Relaxed crystal structures

BaPd2AsP (I4/mmm), relaxed in r2SCAN:
{"group": "I4/mmm", "cell": {"a": 4.474, "c": 20.52}, "sites": [["Ba", "4e", 0, 0, 0.1275], ["Pd", "4c", 0, 0.5, 0], ["Pd", "4e", 0, 0, 0.2964], ["As", "4e", 0, 0, 0.4333], ["P", "4d", 0, 0.5, 0.25]]}

BaPd8P (Fm-3m), relaxed in r2SCAN:
{"group": "Fm-3m", "cell": {"a": 9.194}, "sites": [["Ba", "4b", 0.5, 0.5, 0.5], ["Pd", "32f", 0.1478, 0.1478, 0.1478], ["P", "4a", 0, 0, 0]]}

BaPd8P (Fm-3m), relaxed in PBEsol:
{"group": "Fm-3m", "cell": {"a": 9.119}, "sites": [["Ba", "4b", 0.5, 0.5, 0.5], ["Pd", "32f", 0.1481, 0.1481, 0.1481], ["P", "4a", 0, 0, 0]]}

BaPd4As4 (I4/m), relaxed in r2SCAN:
{"group": "I4/m", "cell": {"a": 9.749, "c": 4.241}, "sites": [["Ba", "2b", 0, 0, 0.5], ["Pd", "8h", 0.2825, 0.1571, 0], ["As", "8h", 0.0871, 0.3083, 0]]}

BaPd4P4 (I4/m), relaxed in r2SCAN:
{"group": "I4/m", "cell": {"a": 9.445, "c": 4.071}, "sites": [["Ba", "2b", 0, 0, 0.5], ["Pd", "8h", 0.2862, 0.1543, 0], ["P", "8h", 0.0874, 0.3, 0]]}
